Relaxed structures: Pm-3m TiRu(100) on P21/c Ag2SiS3(001)

5 cells of TiRu(100) on 1 of Ag2SiS3(001), with [02-1] along [100]; the film is strained by −3.5% and −3.8% in the plane and +1.6% along its normal. The learned potential PET-MAD placed the film on the substrate, for up to three pairs of terminations. DFT then relaxed up to 6 Å on each side of the interface, with the rest of the substrate held and the rest of the film rigid, and the same atoms of each slab alone.

The interface (16 Ag, 20 Ru, 24 S, 8 Si and 20 Ti atoms), relaxed in r2SCAN+rVV10:
88
Lattice="6.5875 0 0 0 6.6115 0 0 0 48" pbc="T T F"
Ag 4.303 3.221 7.089
S 6.163 1.689 7.25
S 2.569 4.848 7.224
Ag 0.416 3.919 8.091
S 3.099 1.187 8.881
Si 5.276 1.073 9.048
Si 3.235 5.642 9.043
S 5.388 5.536 9.317
Ag 1.721 2.577 10.465
S 5.896 2.011 10.819
S 2.267 4.996 10.799
Ag 0.806 0.223 11.988
Ag 4.195 3.529 11.957
S 2.739 1.676 13.084
S 5.68 5.317 13.136
Ag 3.27 5.88 13.616
S 6.185 2.176 14.576
Si 1.756 2.28 14.835
Si 6.295 4.332 14.873
S 1.866 4.436 15.132
Ag 4.781 0.731 16.093
S 2.371 1.294 16.573
S 5.312 4.935 16.625
Ag 0.658 6.388 17.721
Ag 3.855 3.083 17.752
S 5.789 1.629 18.848
S 2.142 4.6 18.9
Ag 6.32 4.037 19.38
S 2.647 1.13 20.34
Si 4.806 1.026 20.6
Si 2.757 5.585 20.637
S 4.916 5.482 20.897
Ag 1.243 2.574 21.857
S 5.421 2.011 22.337
S 1.774 4.982 22.389
Ag 0.318 0.223 23.516
Ag 3.708 3.529 23.485
Ag 2.905 6.244 24.49
S 5.298 5.215 24.577
S 3.479 1.846 25.473
S 0.022 2.115 25.951
Si 6.088 4.234 26.24
S 1.605 4.88 26.333
Si 1.981 2.733 26.586
S 4.889 4.583 27.971
Ag 5.124 1.058 28.072
Ag 1.094 6.368 28.361
S 2.237 2.566 28.772
Ti 4.386 3.112 30.02
Ti 3.084 0.647 30.221
Ti 0.356 1.75 30.224
Ti 5.601 5.713 30.161
Ti 1.758 4.421 30.327
Ru 6.333 3.797 31.746
Ru 3.703 5.128 31.739
Ru 5.011 1.159 31.794
Ru 2.393 2.482 31.821
Ru 1.062 6.451 31.782
Ti 4.371 3.148 33.345
Ti 5.677 5.782 33.341
Ti 3.049 0.496 33.363
Ti 0.4 1.819 33.362
Ti 1.728 4.469 33.368
Ru 5.021 1.155 34.91
Ru 2.387 2.48 34.91
Ru 6.339 3.802 34.906
Ru 3.705 5.124 34.906
Ru 1.067 6.445 34.905
Ti 3.045 0.497 36.496
Ti 0.41 1.819 36.496
Ti 4.362 3.141 36.496
Ti 1.727 4.463 36.496
Ti 5.68 5.786 36.496
Ru 5.021 1.159 37.994
Ru 2.386 2.481 37.994
Ru 6.339 3.803 37.994
Ru 3.704 5.126 37.994
Ru 1.069 6.448 37.994
Ti 3.044 0.499 39.637
Ti 0.409 1.821 39.637
Ti 4.362 3.144 39.637
Ti 1.726 4.466 39.637
Ti 5.679 5.788 39.637
Ru 5.021 1.16 40.944
Ru 2.386 2.482 40.944
Ru 6.338 3.805 40.944
Ru 3.704 5.127 40.944
Ru 1.069 6.449 40.944

The strained slab of Pm-3m TiRu(100) alone (20 Ru and 20 Ti atoms), relaxed in r2SCAN+rVV10:
40
Lattice="6.5875 0 0 0 6.6115 0 0 0 24" pbc="T T F"
Ti 3.067 0.481 6.65
Ti 0.432 1.803 6.65
Ti 4.385 3.126 6.65
Ti 1.75 4.448 6.65
Ti 5.702 5.77 6.65
Ru 5.044 1.143 8.113
Ru 2.409 2.465 8.113
Ru 6.361 3.787 8.113
Ru 3.726 5.11 8.113
Ru 1.091 6.432 8.113
Ti 3.067 0.482 9.744
Ti 0.432 1.804 9.744
Ti 4.385 3.127 9.744
Ti 1.75 4.449 9.744
Ti 5.702 5.771 9.744
Ru 5.044 1.143 11.274
Ru 2.409 2.465 11.274
Ru 6.361 3.788 11.274
Ru 3.726 5.11 11.274
Ru 1.091 6.432 11.274
Ti 3.067 0.482 12.874
Ti 0.432 1.804 12.874
Ti 4.385 3.126 12.874
Ti 1.75 4.449 12.874
Ti 5.702 5.771 12.874
Ru 5.044 1.144 14.372
Ru 2.409 2.466 14.372
Ru 6.361 3.788 14.372
Ru 3.726 5.111 14.372
Ru 1.091 6.433 14.372
Ti 3.067 0.484 16.015
Ti 0.432 1.806 16.015
Ti 4.384 3.129 16.015
Ti 1.749 4.451 16.015
Ti 5.702 5.774 16.015
Ru 5.044 1.145 17.322
Ru 2.409 2.467 17.322
Ru 6.361 3.79 17.322
Ru 3.726 5.112 17.322
Ru 1.091 6.434 17.322

The interface (16 Ag, 20 Ru, 24 S, 8 Si and 20 Ti atoms), relaxed in r2SCAN+rVV10:
88
Lattice="6.5875 0 0 0 6.6115 0 0 0 48" pbc="T T F"
Ag 1.052 6.537 7.098
S 6.018 1.668 7.175
S 2.569 4.672 7.318
Ag 0.326 3.821 8.106
S 3.085 1.165 8.88
Si 5.247 1.034 9.015
Si 3.2 5.605 9.085
S 5.347 5.491 9.328
Ag 1.731 2.574 10.47
S 5.893 2.005 10.765
S 2.252 4.991 10.859
Ag 0.806 0.223 11.988
Ag 4.195 3.529 11.957
S 2.739 1.676 13.085
S 5.68 5.317 13.136
Ag 3.27 5.88 13.616
S 6.185 2.176 14.577
Si 1.756 2.28 14.836
Si 6.295 4.332 14.874
S 1.866 4.436 15.133
Ag 4.781 0.731 16.093
S 2.371 1.294 16.573
S 5.312 4.935 16.625
Ag 0.658 6.388 17.721
Ag 3.855 3.083 17.753
S 5.789 1.629 18.849
S 2.142 4.6 18.901
Ag 6.32 4.037 19.381
S 2.647 1.13 20.341
Si 4.806 1.026 20.6
Si 2.757 5.585 20.638
S 4.916 5.482 20.897
Ag 1.243 2.574 21.858
S 5.421 2.011 22.338
S 1.774 4.982 22.39
Ag 0.318 0.223 23.517
Ag 3.708 3.529 23.486
Ag 3.042 6.035 24.52
S 2.109 1.824 24.55
S 5.27 6.577 25.47
S 5.551 3.114 25.908
Si 1.079 2.6 26.213
S 1.719 4.703 26.326
Si 6.157 5.07 26.576
S 1.431 1.376 27.924
Ag 4.497 1.624 28.059
Ag 3.207 4.178 28.35
S 5.998 5.328 28.759
Ti 6.546 0.873 29.994
Ti 2.548 2.095 30.14
Ti 5.192 3.444 30.208
Ti 4.09 6.182 30.205
Ti 1.266 4.851 30.312
Ru 1.968 0.191 31.722
Ru 0.642 2.829 31.727
Ru 4.601 1.504 31.775
Ru 3.286 4.152 31.765
Ru 5.92 5.489 31.803
Ti 6.583 0.861 33.325
Ti 2.62 2.172 33.322
Ti 5.26 3.487 33.344
Ti 3.941 6.146 33.345
Ti 1.312 4.82 33.351
Ru 1.965 0.193 34.887
Ru 4.597 1.514 34.892
Ru 0.647 2.836 34.887
Ru 3.28 4.156 34.887
Ru 5.918 5.481 34.892
Ti 6.576 0.852 36.478
Ti 2.624 2.175 36.478
Ti 5.259 3.497 36.478
Ti 1.306 4.819 36.478
Ti 3.941 6.141 36.478
Ru 1.965 0.19 37.976
Ru 4.6 1.512 37.976
Ru 0.647 2.835 37.976
Ru 3.283 4.157 37.976
Ru 5.918 5.479 37.976
Ti 6.575 0.85 39.618
Ti 2.623 2.172 39.618
Ti 5.258 3.494 39.618
Ti 1.305 4.817 39.618
Ti 3.94 6.139 39.618
Ru 1.965 0.189 40.926
Ru 4.6 1.511 40.926
Ru 0.647 2.834 40.926
Ru 3.282 4.156 40.926
Ru 5.917 5.478 40.926

The interface (16 Ag, 20 Ru, 24 S, 8 Si and 20 Ti atoms), relaxed in r2SCAN+rVV10:
88
Lattice="6.5875 0 0 0 6.6115 0 0 0 48" pbc="T T F"
Ag 4.303 3.221 7.162
S 6.163 1.689 7.322
S 2.569 4.848 7.296
Ag 0.416 3.919 8.164
S 3.099 1.187 8.953
Si 5.276 1.073 9.12
Si 3.235 5.642 9.116
S 5.388 5.536 9.39
Ag 1.721 2.577 10.537
S 5.896 2.011 10.891
S 2.267 4.996 10.871
Ag 4.195 3.529 12.029
Ag 0.806 0.223 12.06
S 2.739 1.676 13.156
S 5.68 5.317 13.208
Ag 3.27 5.88 13.688
S 6.185 2.176 14.649
Si 1.756 2.28 14.908
Si 6.295 4.332 14.945
S 1.866 4.436 15.205
Ag 4.781 0.731 16.165
S 2.371 1.294 16.645
S 5.312 4.935 16.697
Ag 3.855 3.083 17.824
Ag 0.658 6.388 17.793
S 5.789 1.629 18.921
S 2.142 4.6 18.973
Ag 6.32 4.037 19.453
S 2.647 1.13 20.413
Si 4.806 1.026 20.672
Si 2.757 5.585 20.71
S 4.916 5.482 20.969
Ag 1.243 2.574 21.93
S 5.421 2.011 22.41
S 1.774 4.982 22.461
Ag 0.318 0.223 23.589
Ag 3.708 3.529 23.558
Ag 2.861 6.158 24.639
S 5.261 5.238 24.65
S 3.272 1.855 25.387
S 6.419 2.122 26.105
Si 5.985 4.272 26.362
S 1.519 4.846 26.416
Si 1.85 2.681 26.641
S 4.786 4.673 28.091
Ag 5.104 1.088 28.195
Ag 1.014 6.338 28.341
S 2.236 2.449 28.746
Ru 4.27 3.163 29.957
Ru 2.966 0.6 30.134
Ru 5.556 5.654 30.136
Ru 0.426 1.813 30.177
Ru 1.664 4.336 30.205
Ti 4.958 1.122 31.485
Ti 3.616 5.094 31.526
Ti 0.987 6.421 31.523
Ti 2.336 2.451 31.633
Ti 6.271 3.766 31.572
Ru 2.98 0.46 33.176
Ru 0.331 1.784 33.187
Ru 4.296 3.108 33.172
Ru 1.653 4.444 33.199
Ru 5.609 5.762 33.169
Ti 4.951 1.124 34.687
Ti 2.316 2.45 34.709
Ti 6.264 3.775 34.701
Ti 3.631 5.1 34.69
Ti 0.995 6.418 34.69
Ru 2.972 0.467 36.277
Ru 0.337 1.79 36.277
Ru 4.29 3.112 36.277
Ru 1.655 4.434 36.277
Ru 5.607 5.756 36.277
Ti 4.948 1.126 37.827
Ti 2.313 2.449 37.827
Ti 6.266 3.771 37.827
Ti 3.631 5.093 37.827
Ti 0.996 6.416 37.827
Ru 2.971 0.469 39.41
Ru 0.336 1.791 39.41
Ru 4.288 3.114 39.41
Ru 1.653 4.436 39.41
Ru 5.606 5.758 39.41
Ti 4.945 1.126 40.918
Ti 2.31 2.448 40.918
Ti 6.263 3.771 40.918
Ti 3.628 5.093 40.918
Ti 0.993 6.415 40.918

The strained slab of Pm-3m TiRu(100) alone (20 Ru and 20 Ti atoms), relaxed in r2SCAN+rVV10:
40
Lattice="6.5875 0 0 0 6.6115 0 0 0 24" pbc="T T F"
Ru 2.984 0.481 6.62
Ru 0.349 1.804 6.62
Ru 4.302 3.126 6.62
Ru 1.667 4.448 6.62
Ru 5.619 5.771 6.62
Ti 4.961 1.143 7.947
Ti 2.326 2.466 7.948
Ti 6.279 3.788 7.947
Ti 3.644 5.11 7.947
Ti 1.009 6.432 7.948
Ru 2.985 0.482 9.6
Ru 0.35 1.804 9.6
Ru 4.303 3.127 9.6
Ru 1.668 4.449 9.6
Ru 5.62 5.771 9.6
Ti 4.961 1.144 11.097
Ti 2.326 2.466 11.097
Ti 6.279 3.789 11.097
Ti 3.644 5.111 11.097
Ti 1.009 6.433 11.097
Ru 2.985 0.483 12.687
Ru 0.35 1.805 12.687
Ru 4.303 3.127 12.687
Ru 1.668 4.45 12.687
Ru 5.62 5.772 12.687
Ti 4.961 1.142 14.236
Ti 2.326 2.464 14.236
Ti 6.279 3.786 14.236
Ti 3.644 5.109 14.236
Ti 1.008 6.431 14.236
Ru 2.983 0.484 15.82
Ru 0.348 1.807 15.82
Ru 4.301 3.129 15.82
Ru 1.666 4.451 15.82
Ru 5.619 5.774 15.82
Ti 4.958 1.141 17.328
Ti 2.323 2.464 17.328
Ti 6.276 3.786 17.328
Ti 3.641 5.108 17.328
Ti 1.006 6.431 17.328
